Relaxed structures: Fd-3m MgCu2(110) on Ibam Ba2ZnBi2(010)

3 cells of MgCu2(110) on 2 of Ba2ZnBi2(010), with [001] along [001]; the film is strained by +2.2% and −0.8% in the plane and −0.5% along its normal. The learned potential PET-MAD placed the film on the substrate, for up to three pairs of terminations. DFT then relaxed up to 6 Å on each side of the interface, with the rest of the substrate held and the rest of the film rigid, and the same atoms of each slab alone.

The interface (32 Ba, 32 Bi, 60 Cu, 30 Mg and 16 Zn atoms), relaxed in r2SCAN+rVV10:
170
Lattice="7.094 0 0 0 14.6077 0 0 0 51.2" pbc="T T F"
Ba 0.004 1.566 6.561
Ba 3.545 5.75 6.559
Ba 0.004 8.87 6.561
Ba 3.545 13.054 6.559
Bi 3.55 2.147 6.814
Bi 7.093 5.175 6.815
Bi 3.55 9.451 6.814
Bi 7.093 12.478 6.815
Zn 1.774 3.661 8.472
Zn 5.32 3.657 8.469
Zn 1.774 10.964 8.472
Zn 5.32 10.961 8.469
Bi 0.003 2.123 10.067
Bi 3.547 5.183 10.068
Bi 0.003 9.427 10.067
Bi 3.547 12.487 10.068
Ba 3.547 1.513 10.422
Ba 0 5.791 10.422
Ba 3.547 8.817 10.422
Ba 0 13.095 10.422
Ba 0 2.139 13.72
Ba 3.547 5.165 13.72
Ba 0 9.443 13.72
Ba 3.547 12.469 13.72
Bi 3.547 1.528 14.045
Bi 0 5.776 14.045
Bi 3.547 8.831 14.045
Bi 0 13.08 14.045
Zn 1.774 0 15.668
Zn 5.321 0 15.668
Zn 1.774 7.304 15.668
Zn 5.321 7.304 15.668
Bi 0 1.528 17.291
Bi 3.547 5.776 17.291
Bi 0 8.831 17.291
Bi 3.547 13.08 17.291
Ba 3.547 2.139 17.616
Ba 0 5.165 17.616
Ba 3.547 9.443 17.616
Ba 0 12.469 17.616
Ba 0 1.513 20.914
Ba 3.547 5.791 20.914
Ba 0 8.817 20.914
Ba 3.547 13.095 20.914
Bi 3.547 2.124 21.238
Bi 0 5.179 21.238
Bi 3.547 9.428 21.238
Bi 0 12.483 21.238
Zn 1.774 3.652 22.862
Zn 5.321 3.652 22.862
Zn 1.774 10.956 22.862
Zn 5.321 10.956 22.862
Bi 0 2.124 24.485
Bi 3.547 5.179 24.485
Bi 0 9.428 24.485
Bi 3.547 12.483 24.485
Ba 3.547 1.513 24.809
Ba 0 5.791 24.809
Ba 3.547 8.817 24.809
Ba 0 13.095 24.809
Ba 0.007 2.08 28.103
Ba 3.523 5.193 28.114
Ba 7.04 9.384 28.103
Ba 3.524 12.497 28.113
Bi 3.524 1.497 28.374
Bi 7.031 5.708 28.436
Bi 3.52 8.801 28.374
Bi 0.012 13.012 28.438
Zn 1.688 7.279 30.029
Zn 5.347 14.585 30.028
Zn 5.303 7.298 30.178
Zn 1.733 14.599 30.177
Ba 3.672 2.279 31.748
Ba 3.359 9.583 31.746
Bi 0.004 1.451 31.88
Bi 3.524 5.883 31.925
Bi 7.029 8.755 31.884
Bi 3.504 13.184 31.925
Ba 0.075 5.073 31.965
Ba 6.951 12.38 31.965
Cu 1.864 7.217 33.809
Cu 5.141 14.515 33.813
Cu 1.602 2.363 33.964
Cu 4.955 4.726 34.014
Cu 5.416 9.665 33.964
Cu 2.06 12.029 34.015
Cu 6.931 1.077 35.005
Mg 2.447 4.737 35.037
Mg 4.466 7.226 34.95
Cu 0.077 8.38 35.014
Mg 4.565 12.039 35.037
Mg 2.542 14.53 34.951
Cu 6.903 3.542 35.116
Cu 7.025 5.966 35.111
Cu 0.108 10.847 35.118
Cu 7.079 13.271 35.111
Mg 4.348 2.32 35.187
Mg 2.661 9.624 35.187
Cu 1.793 7.167 36.229
Cu 5.22 14.472 36.231
Cu 1.646 2.298 36.296
Cu 5.222 4.794 36.319
Cu 5.362 9.602 36.295
Cu 1.788 12.1 36.318
Cu 3.482 1.096 37.519
Mg 6.165 2.299 37.525
Cu 3.464 3.537 37.524
Mg 0.818 4.757 37.538
Cu 3.483 5.97 37.51
Mg 6.152 7.195 37.491
Cu 3.527 8.4 37.519
Mg 0.844 9.603 37.526
Cu 3.545 10.841 37.524
Mg 6.191 12.061 37.539
Cu 3.528 13.275 37.509
Mg 0.857 14.499 37.491
Cu 1.721 2.315 38.724
Cu 5.269 4.749 38.728
Cu 1.714 7.192 38.695
Cu 5.288 9.619 38.724
Cu 1.74 12.053 38.727
Cu 5.295 14.496 38.696
Cu 7.052 1.1 39.947
Mg 4.391 2.317 39.947
Cu 7.052 3.534 39.947
Mg 2.618 4.752 39.947
Cu 7.052 5.969 39.947
Mg 4.391 7.186 39.947
Cu 7.052 8.403 39.947
Mg 2.618 9.621 39.947
Cu 7.052 10.838 39.947
Mg 4.391 12.056 39.947
Cu 7.052 13.273 39.947
Mg 2.618 14.49 39.947
Cu 1.731 2.317 41.169
Cu 5.279 4.751 41.171
Cu 1.731 7.186 41.169
Cu 5.279 9.62 41.171
Cu 1.731 12.056 41.169
Cu 5.279 14.489 41.171
Cu 3.504 1.099 42.348
Mg 6.182 2.316 42.286
Cu 3.503 3.535 42.348
Mg 0.826 4.751 42.285
Cu 3.504 5.968 42.348
Mg 6.182 7.185 42.286
Cu 3.503 8.404 42.348
Mg 0.826 9.62 42.285
Cu 3.504 10.838 42.348
Mg 6.182 12.054 42.286
Cu 3.503 13.273 42.348
Mg 0.826 14.489 42.285
Cu 1.829 2.317 43.674
Cu 5.173 4.75 43.68
Cu 1.829 7.186 43.674
Cu 5.173 9.62 43.68
Cu 1.829 12.055 43.674
Cu 5.173 14.489 43.68
Cu 7.049 1.1 44.567
Cu 7.05 3.535 44.566
Cu 7.049 5.97 44.567
Cu 7.05 8.405 44.566
Cu 7.049 10.839 44.567
Cu 7.05 13.274 44.566
Mg 4.492 2.316 44.67
Mg 2.506 4.751 44.673
Mg 4.492 7.185 44.67
Mg 2.506 9.62 44.673
Mg 4.492 12.055 44.67
Mg 2.506 14.489 44.673

The strained slab of Fd-3m MgCu2(110) alone (60 Cu and 30 Mg atoms), relaxed in r2SCAN+rVV10:
90
Lattice="7.094 0 0 0 14.6077 0 0 0 24" pbc="T T F"
Cu 1.829 2.312 6.64
Cu 5.175 4.747 6.641
Cu 1.83 7.182 6.64
Cu 5.175 9.617 6.641
Cu 1.829 12.05 6.64
Cu 5.174 14.488 6.642
Cu 7.049 1.096 7.741
Mg 4.441 2.313 7.662
Cu 7.049 3.53 7.74
Mg 2.561 4.748 7.658
Cu 7.05 5.965 7.74
Mg 4.444 7.182 7.659
Cu 7.05 8.4 7.74
Mg 2.562 9.617 7.659
Cu 7.049 10.834 7.74
Mg 4.443 12.052 7.659
Cu 7.049 13.269 7.739
Mg 2.56 14.486 7.658
Cu 1.731 2.314 8.947
Cu 5.276 4.748 8.948
Cu 1.731 7.183 8.947
Cu 5.275 9.617 8.948
Cu 1.731 12.052 8.947
Cu 5.276 14.485 8.949
Cu 3.504 1.096 10.162
Mg 6.163 2.313 10.168
Cu 3.504 3.53 10.162
Mg 0.844 4.747 10.167
Cu 3.503 5.965 10.162
Mg 6.163 7.182 10.167
Cu 3.503 8.4 10.162
Mg 0.844 9.617 10.167
Cu 3.503 10.834 10.161
Mg 6.162 12.051 10.167
Cu 3.502 13.269 10.162
Mg 0.843 14.485 10.167
Cu 1.731 2.312 11.373
Cu 5.276 4.747 11.374
Cu 1.731 7.182 11.373
Cu 5.276 9.617 11.374
Cu 1.73 12.051 11.373
Cu 5.275 14.485 11.374
Cu 7.051 1.095 12.6
Mg 4.39 2.312 12.6
Cu 7.051 3.53 12.6
Mg 2.617 4.747 12.6
Cu 7.051 5.964 12.6
Mg 4.39 7.182 12.6
Cu 7.051 8.399 12.6
Mg 2.617 9.616 12.6
Cu 7.051 10.834 12.6
Mg 4.39 12.051 12.6
Cu 7.051 13.268 12.6
Mg 2.617 14.485 12.6
Cu 1.73 2.312 13.823
Cu 5.278 4.746 13.824
Cu 1.73 7.182 13.823
Cu 5.278 9.616 13.824
Cu 1.73 12.051 13.823
Cu 5.278 14.485 13.824
Mg 6.181 2.311 14.939
Mg 0.825 4.746 14.938
Mg 6.181 7.181 14.939
Mg 0.825 9.616 14.938
Mg 6.181 12.05 14.939
Mg 0.825 14.485 14.938
Cu 3.503 1.095 15.001
Cu 3.502 3.53 15.001
Cu 3.503 5.964 15.001
Cu 3.502 8.399 15.001
Cu 3.503 10.833 15.001
Cu 3.502 13.269 15.001
Cu 1.828 2.312 16.327
Cu 5.172 4.746 16.333
Cu 1.828 7.181 16.327
Cu 5.172 9.615 16.333
Cu 1.828 12.05 16.327
Cu 5.172 14.484 16.333
Cu 7.048 1.096 17.22
Cu 7.049 3.531 17.22
Cu 7.048 5.965 17.22
Cu 7.049 8.4 17.22
Cu 7.048 10.834 17.22
Cu 7.049 13.269 17.22
Mg 4.491 2.311 17.323
Mg 2.505 4.746 17.326
Mg 4.491 7.181 17.323
Mg 2.505 9.616 17.326
Mg 4.491 12.05 17.323
Mg 2.505 14.485 17.326

The interface (32 Ba, 32 Bi, 60 Cu, 30 Mg and 16 Zn atoms), relaxed in r2SCAN+rVV10:
170
Lattice="7.094 0 0 0 14.6077 0 0 0 53.76" pbc="T T F"
Ba 0.004 1.566 7.378
Ba 3.545 5.75 7.375
Ba 0.004 8.87 7.378
Ba 3.545 13.054 7.375
Bi 3.55 2.147 7.63
Bi 7.093 5.175 7.631
Bi 3.55 9.451 7.63
Bi 7.093 12.478 7.631
Zn 1.774 3.661 9.288
Zn 5.32 3.657 9.286
Zn 1.774 10.964 9.288
Zn 5.32 10.961 9.286
Bi 0.003 2.123 10.883
Bi 3.547 5.183 10.884
Bi 0.003 9.427 10.883
Bi 3.547 12.487 10.884
Ba 3.547 1.513 11.238
Ba 0 5.791 11.238
Ba 3.547 8.817 11.238
Ba 0 13.095 11.238
Ba 0 2.139 14.536
Ba 3.547 5.165 14.536
Ba 0 9.443 14.536
Ba 3.547 12.469 14.536
Bi 3.547 1.528 14.861
Bi 0 5.776 14.861
Bi 3.547 8.831 14.861
Bi 0 13.08 14.861
Zn 1.774 0 16.484
Zn 5.321 0 16.484
Zn 1.774 7.304 16.484
Zn 5.321 7.304 16.484
Bi 0 1.528 18.107
Bi 3.547 5.776 18.107
Bi 0 8.831 18.107
Bi 3.547 13.08 18.107
Ba 3.547 2.139 18.432
Ba 0 5.165 18.432
Ba 3.547 9.443 18.432
Ba 0 12.469 18.432
Ba 0 1.513 21.73
Ba 3.547 5.791 21.73
Ba 0 8.817 21.73
Ba 3.547 13.095 21.73
Bi 3.547 2.124 22.055
Bi 0 5.179 22.055
Bi 3.547 9.428 22.055
Bi 0 12.483 22.055
Zn 1.774 3.652 23.678
Zn 5.321 3.652 23.678
Zn 1.774 10.956 23.678
Zn 5.321 10.956 23.678
Bi 0 2.124 25.301
Bi 3.547 5.179 25.301
Bi 0 9.428 25.301
Bi 3.547 12.483 25.301
Ba 3.547 1.513 25.625
Ba 0 5.791 25.625
Ba 3.547 8.817 25.625
Ba 0 13.095 25.625
Ba 7.081 2.072 28.944
Ba 3.53 5.167 28.88
Ba 7.029 9.467 28.914
Ba 3.553 12.521 28.959
Bi 7.034 5.814 29.141
Bi 3.495 8.884 29.205
Bi 0.001 13.093 29.243
Bi 3.54 1.558 29.302
Zn 1.741 7.318 30.755
Zn 5.23 7.331 30.86
Zn 5.293 0.001 30.98
Zn 1.826 14.591 30.967
Ba 0.092 5.121 32.494
Bi 3.532 5.768 32.5
Bi 7.026 1.477 32.65
Bi 6.931 8.798 32.614
Ba 0.143 12.384 32.693
Bi 3.623 13.083 32.709
Ba 3.315 9.319 32.771
Ba 3.398 2.239 32.873
Cu 5.354 0.163 34.45
Cu 5.085 5.064 34.624
Cu 5.541 10.086 34.65
Cu 3.413 13.694 35.527
Mg 0.828 0.304 35.593
Cu 3.293 6.401 35.59
Mg 5.975 7.552 35.563
Mg 5.966 2.704 35.663
Mg 0.887 10.01 35.737
Cu 3.455 11.251 35.688
Cu 3.311 3.931 35.845
Cu 3.447 8.82 35.841
Cu 3.43 1.503 35.854
Mg 0.731 5.129 35.897
Mg 5.99 12.46 35.878
Cu 1.532 2.677 36.797
Cu 1.599 7.593 36.827
Cu 1.639 12.492 36.755
Cu 5.224 0.253 36.85
Cu 5.159 5.186 36.927
Cu 5.21 10.046 36.941
Mg 2.485 0.274 38.091
Cu 6.934 1.497 38.093
Cu 6.939 3.923 38.147
Cu 6.957 6.385 38.134
Mg 4.308 7.578 38.116
Cu 6.963 8.806 38.093
Cu 7.004 11.248 38.133
Cu 6.985 13.681 38.117
Mg 4.283 2.719 38.168
Mg 2.538 5.177 38.156
Mg 2.534 10.037 38.156
Mg 4.227 12.491 38.153
Cu 5.166 0.281 39.303
Cu 1.631 2.715 39.315
Cu 5.182 5.164 39.335
Cu 1.636 7.602 39.328
Cu 5.19 10.036 39.332
Cu 1.651 12.465 39.31
Mg 0.75 0.291 40.557
Cu 3.41 1.508 40.557
Mg 6.07 2.726 40.557
Cu 3.41 3.943 40.557
Mg 0.75 5.16 40.557
Cu 3.41 6.378 40.557
Mg 6.07 7.595 40.557
Cu 3.41 8.812 40.557
Mg 0.75 10.029 40.557
Cu 3.41 11.247 40.557
Mg 6.07 12.464 40.557
Cu 3.41 13.681 40.557
Cu 5.2 0.291 41.742
Cu 5.2 5.16 41.742
Cu 5.2 10.029 41.742
Cu 1.647 2.726 41.787
Cu 1.647 7.595 41.787
Cu 1.647 12.464 41.787
Mg 2.509 0.29 42.95
Mg 4.274 2.725 42.922
Mg 2.509 5.159 42.95
Mg 4.274 7.594 42.922
Mg 2.509 10.028 42.95
Mg 4.274 12.463 42.922
Cu 6.969 1.514 42.966
Cu 6.97 3.939 42.966
Cu 6.969 6.383 42.966
Cu 6.97 8.808 42.966
Cu 6.969 11.253 42.966
Cu 6.97 13.677 42.966
Cu 5.193 0.292 44.128
Cu 5.193 5.161 44.128
Cu 5.193 10.03 44.128
Cu 1.573 2.726 44.291
Cu 1.573 7.595 44.291
Cu 1.573 12.464 44.291
Cu 3.406 1.508 45.289
Cu 3.405 3.946 45.288
Cu 3.406 6.377 45.289
Cu 3.405 8.815 45.288
Cu 3.406 11.246 45.289
Cu 3.405 13.684 45.288
Mg 0.801 0.29 45.383
Mg 5.977 2.724 45.375
Mg 0.801 5.159 45.383
Mg 5.977 7.593 45.375
Mg 0.801 10.029 45.383
Mg 5.977 12.462 45.375
Cu 5.27 0.288 46.434
Cu 5.27 5.157 46.434
Cu 5.27 10.026 46.434

The strained slab of Fd-3m MgCu2(110) alone (60 Cu and 30 Mg atoms), relaxed in r2SCAN+rVV10:
90
Lattice="7.094 0 0 0 14.6077 0 0 0 25.6" pbc="T T F"
Cu 5.238 0.295 6.883
Cu 5.237 5.165 6.883
Cu 5.239 10.034 6.884
Mg 0.802 0.296 7.902
Mg 5.973 2.73 7.929
Mg 0.801 5.165 7.903
Mg 5.973 7.599 7.93
Mg 0.802 10.034 7.901
Mg 5.973 12.469 7.929
Cu 3.388 1.52 8.043
Cu 3.388 3.941 8.045
Cu 3.388 6.39 8.045
Cu 3.388 8.81 8.043
Cu 3.388 11.259 8.043
Cu 3.388 13.68 8.044
Cu 1.545 2.73 9.025
Cu 1.545 7.6 9.025
Cu 1.545 12.469 9.025
Cu 5.185 0.296 9.174
Cu 5.186 5.165 9.174
Cu 5.184 10.034 9.175
Mg 2.488 0.295 10.376
Cu 6.954 1.515 10.364
Mg 4.264 2.73 10.402
Cu 6.955 3.946 10.364
Mg 2.489 5.165 10.376
Cu 6.954 6.384 10.364
Mg 4.263 7.6 10.403
Cu 6.954 8.816 10.364
Mg 2.488 10.034 10.375
Cu 6.954 11.253 10.363
Mg 4.263 12.468 10.402
Cu 6.954 13.685 10.364
Cu 5.176 0.295 11.578
Cu 1.628 2.73 11.561
Cu 5.176 5.165 11.578
Cu 1.628 7.6 11.56
Cu 5.176 10.034 11.579
Cu 1.628 12.469 11.56
Mg 0.737 0.295 12.807
Cu 3.397 1.513 12.807
Mg 6.058 2.73 12.807
Cu 3.397 3.947 12.807
Mg 0.737 5.165 12.807
Cu 3.397 6.382 12.807
Mg 6.058 7.599 12.807
Cu 3.397 8.817 12.807
Mg 0.737 10.034 12.807
Cu 3.397 11.251 12.807
Mg 6.058 12.469 12.807
Cu 3.397 13.686 12.807
Cu 5.188 0.295 13.992
Cu 1.634 2.73 14.037
Cu 5.188 5.165 13.992
Cu 1.634 7.599 14.037
Cu 5.188 10.034 13.992
Cu 1.634 12.469 14.037
Mg 2.497 0.294 15.2
Cu 6.957 1.519 15.216
Mg 4.262 2.729 15.172
Cu 6.958 3.943 15.217
Mg 2.497 5.163 15.2
Cu 6.957 6.388 15.216
Mg 4.262 7.598 15.172
Cu 6.958 8.813 15.217
Mg 2.497 10.033 15.2
Cu 6.957 11.257 15.216
Mg 4.262 12.468 15.172
Cu 6.958 13.682 15.217
Cu 5.181 0.296 16.378
Cu 5.181 5.166 16.378
Cu 5.181 10.035 16.378
Cu 1.561 2.73 16.541
Cu 1.561 7.6 16.541
Cu 1.561 12.469 16.541
Cu 3.394 1.512 17.539
Cu 3.393 3.951 17.538
Cu 3.394 6.382 17.539
Cu 3.393 8.82 17.538
Cu 3.394 11.251 17.539
Cu 3.393 13.689 17.538
Mg 0.788 0.295 17.634
Mg 5.965 2.728 17.626
Mg 0.788 5.164 17.634
Mg 5.965 7.597 17.626
Mg 0.788 10.033 17.634
Mg 5.965 12.467 17.626
Cu 5.258 0.292 18.684
Cu 5.258 5.162 18.684
Cu 5.258 10.031 18.684

The interface (32 Ba, 32 Bi, 60 Cu, 30 Mg and 16 Zn atoms), relaxed in r2SCAN+rVV10:
170
Lattice="7.094 0 0 0 14.6077 0 0 0 51.84" pbc="T T F"
Ba 0.004 1.566 6.556
Ba 3.545 5.75 6.553
Ba 0.004 8.87 6.556
Ba 3.545 13.054 6.553
Bi 3.55 2.147 6.809
Bi 7.093 5.175 6.809
Bi 3.55 9.451 6.809
Bi 7.093 12.478 6.809
Zn 1.774 3.661 8.466
Zn 5.32 3.657 8.464
Zn 1.774 10.964 8.466
Zn 5.32 10.961 8.464
Bi 0.003 2.123 10.061
Bi 3.547 5.183 10.062
Bi 0.003 9.427 10.061
Bi 3.547 12.487 10.062
Ba 3.547 1.513 10.416
Ba 0 5.791 10.416
Ba 3.547 8.817 10.416
Ba 0 13.095 10.416
Ba 0 2.139 13.714
Ba 3.547 5.165 13.714
Ba 0 9.443 13.714
Ba 3.547 12.469 13.714
Bi 3.547 1.528 14.039
Bi 0 5.776 14.039
Bi 3.547 8.831 14.039
Bi 0 13.08 14.039
Zn 1.774 0 15.662
Zn 5.321 0 15.662
Zn 1.774 7.304 15.662
Zn 5.321 7.304 15.662
Bi 0 1.528 17.285
Bi 3.547 5.776 17.285
Bi 0 8.831 17.285
Bi 3.547 13.08 17.285
Ba 3.547 2.139 17.61
Ba 0 5.165 17.61
Ba 3.547 9.443 17.61
Ba 0 12.469 17.61
Ba 0 1.513 20.908
Ba 3.547 5.791 20.908
Ba 0 8.817 20.908
Ba 3.547 13.095 20.908
Bi 3.547 2.124 21.233
Bi 0 5.179 21.233
Bi 3.547 9.428 21.233
Bi 0 12.483 21.233
Zn 1.774 3.652 22.856
Zn 5.321 3.652 22.856
Zn 1.774 10.956 22.856
Zn 5.321 10.956 22.856
Bi 0 2.124 24.479
Bi 3.547 5.179 24.479
Bi 0 9.428 24.479
Bi 3.547 12.483 24.479
Ba 3.547 1.513 24.803
Ba 0 5.791 24.803
Ba 3.547 8.817 24.803
Ba 0 13.095 24.803
Ba 7.05 2.133 28.035
Ba 3.534 12.46 28.03
Ba 3.51 5.255 28.107
Ba 7.074 9.339 28.107
Bi 3.501 1.591 28.383
Bi 7.04 5.737 28.415
Bi 3.539 8.853 28.415
Bi 7.077 12.998 28.381
Zn 1.735 14.593 29.922
Zn 5.292 14.599 29.937
Zn 1.722 7.298 30.24
Zn 5.273 7.291 30.283
Bi 7.014 1.494 31.581
Bi 3.559 13.088 31.556
Ba 0.042 4.959 31.824
Ba 3.395 9.628 31.822
Ba 3.411 1.977 31.938
Ba 0.055 12.601 31.951
Bi 3.524 5.895 32.622
Bi 6.989 8.697 32.608
Mg 6.253 1.225 34.519
Cu 1.672 7.284 34.46
Mg 4.189 13.343 34.506
Cu 1.679 9.737 34.648
Cu 1.687 2.425 34.734
Cu 1.679 4.836 34.655
Cu 1.672 14.59 34.695
Mg 4.309 3.721 34.769
Mg 6.145 6.126 34.779
Mg 4.293 8.439 34.787
Mg 6.133 10.849 34.761
Cu 1.664 12.145 34.755
Cu 3.577 1.214 35.583
Cu 6.865 13.355 35.589
Cu 6.936 3.679 35.675
Cu 3.513 10.89 35.672
Cu 3.419 6.111 35.785
Cu 7.02 8.462 35.778
Cu 5.219 14.589 36.932
Mg 0.766 1.182 37.014
Cu 5.246 2.41 36.972
Cu 5.201 4.858 37.04
Mg 0.827 6.064 37.03
Cu 5.223 7.285 37.042
Mg 2.516 8.508 37.031
Cu 5.24 9.713 37.041
Cu 5.195 12.161 36.971
Mg 2.585 13.39 37.014
Mg 2.527 3.62 37.055
Mg 0.816 10.947 37.056
Cu 3.451 1.205 38.166
Cu 6.996 3.635 38.192
Cu 3.445 6.079 38.232
Cu 6.997 8.493 38.23
Cu 3.443 10.936 38.191
Cu 6.989 13.366 38.166
Mg 6.107 1.199 39.438
Cu 1.673 2.417 39.438
Mg 4.333 3.634 39.438
Cu 1.673 4.851 39.438
Mg 6.107 6.068 39.438
Cu 1.673 7.286 39.438
Mg 4.333 8.503 39.438
Cu 1.673 9.72 39.438
Mg 6.107 10.938 39.438
Cu 1.673 12.155 39.438
Mg 4.333 13.372 39.438
Cu 1.673 14.59 39.438
Cu 3.45 1.199 40.64
Cu 6.989 3.634 40.638
Cu 3.45 6.068 40.64
Cu 6.989 8.503 40.638
Cu 3.45 10.938 40.64
Cu 6.989 13.372 40.638
Mg 0.787 1.198 41.838
Cu 5.219 2.419 41.846
Mg 2.557 3.633 41.838
Cu 5.221 4.853 41.846
Mg 0.787 6.067 41.838
Cu 5.219 7.288 41.846
Mg 2.557 8.502 41.838
Cu 5.221 9.722 41.846
Mg 0.787 10.937 41.838
Cu 5.219 12.158 41.846
Mg 2.557 13.371 41.838
Cu 5.221 14.591 41.846
Cu 3.448 1.2 43.049
Cu 6.994 3.635 43.048
Cu 3.448 6.069 43.049
Cu 6.994 8.504 43.048
Cu 3.448 10.939 43.049
Cu 6.994 13.373 43.048
Mg 6.15 1.199 44.313
Cu 1.673 2.417 44.263
Mg 4.284 3.633 44.315
Cu 1.672 4.852 44.261
Mg 6.15 6.068 44.313
Cu 1.673 7.286 44.263
Mg 4.284 8.502 44.315
Cu 1.672 9.721 44.261
Mg 6.15 10.938 44.313
Cu 1.673 12.156 44.263
Mg 4.284 13.372 44.315
Cu 1.672 14.591 44.261
Cu 3.554 1.197 45.366
Cu 6.88 3.634 45.363
Cu 3.554 6.066 45.366
Cu 6.88 8.504 45.363
Cu 3.554 10.935 45.366
Cu 6.88 13.373 45.363

The strained slab of Fd-3m MgCu2(110) alone (60 Cu and 30 Mg atoms), relaxed in r2SCAN+rVV10:
90
Lattice="7.094 0 0 0 14.6077 0 0 0 24" pbc="T T F"
Mg 6.206 1.197 6.573
Mg 4.224 3.632 6.573
Mg 6.206 6.066 6.573
Mg 4.224 8.501 6.573
Mg 6.206 10.935 6.573
Mg 4.224 13.37 6.573
Cu 1.669 2.414 6.717
Cu 1.669 4.849 6.718
Cu 1.668 7.284 6.718
Cu 1.668 9.718 6.718
Cu 1.668 12.153 6.718
Cu 1.668 14.588 6.718
Cu 3.544 1.197 7.62
Cu 6.887 3.631 7.62
Cu 3.545 6.066 7.62
Cu 6.886 8.501 7.619
Cu 3.544 10.935 7.62
Cu 6.886 13.37 7.619
Mg 0.788 1.197 9.005
Cu 5.215 2.414 8.96
Mg 2.55 3.631 9.005
Cu 5.216 4.849 8.96
Mg 0.788 6.066 9.005
Cu 5.216 7.284 8.96
Mg 2.55 8.501 9.005
Cu 5.215 9.718 8.96
Mg 0.788 10.936 9.005
Cu 5.215 12.153 8.96
Mg 2.55 13.37 9.005
Cu 5.216 14.588 8.96
Cu 3.441 1.197 10.151
Cu 6.991 3.632 10.15
Cu 3.441 6.066 10.151
Cu 6.991 8.501 10.15
Cu 3.441 10.936 10.151
Cu 6.991 13.37 10.15
Mg 6.103 1.197 11.402
Cu 1.669 2.415 11.402
Mg 4.329 3.632 11.402
Cu 1.669 4.849 11.402
Mg 6.103 6.067 11.402
Cu 1.669 7.284 11.402
Mg 4.329 8.501 11.402
Cu 1.669 9.719 11.402
Mg 6.103 10.936 11.402
Cu 1.669 12.153 11.402
Mg 4.329 13.37 11.402
Cu 1.669 14.588 11.402
Cu 3.446 1.197 12.605
Cu 6.985 3.632 12.603
Cu 3.446 6.067 12.605
Cu 6.985 8.501 12.603
Cu 3.446 10.936 12.605
Cu 6.985 13.37 12.603
Mg 0.783 1.196 13.803
Cu 5.215 2.417 13.811
Mg 2.553 3.631 13.803
Cu 5.217 4.851 13.811
Mg 0.783 6.066 13.803
Cu 5.215 7.287 13.811
Mg 2.553 8.5 13.803
Cu 5.217 9.72 13.811
Mg 0.783 10.935 13.803
Cu 5.215 12.156 13.811
Mg 2.553 13.37 13.803
Cu 5.217 14.589 13.811
Cu 3.444 1.198 15.014
Cu 6.99 3.633 15.013
Cu 3.444 6.068 15.014
Cu 6.99 8.502 15.013
Cu 3.444 10.937 15.014
Cu 6.99 13.372 15.013
Cu 1.669 2.415 16.228
Cu 1.668 4.85 16.226
Cu 1.669 7.285 16.228
Cu 1.668 9.72 16.226
Cu 1.669 12.154 16.228
Cu 1.668 14.589 16.226
Mg 6.146 1.197 16.278
Mg 4.28 3.631 16.279
Mg 6.146 6.067 16.278
Mg 4.28 8.501 16.279
Mg 6.146 10.936 16.278
Mg 4.28 13.37 16.279
Cu 3.55 1.195 17.331
Cu 6.875 3.633 17.328
Cu 3.55 6.064 17.331
Cu 6.875 8.502 17.328
Cu 3.55 10.933 17.331
Cu 6.875 13.371 17.328
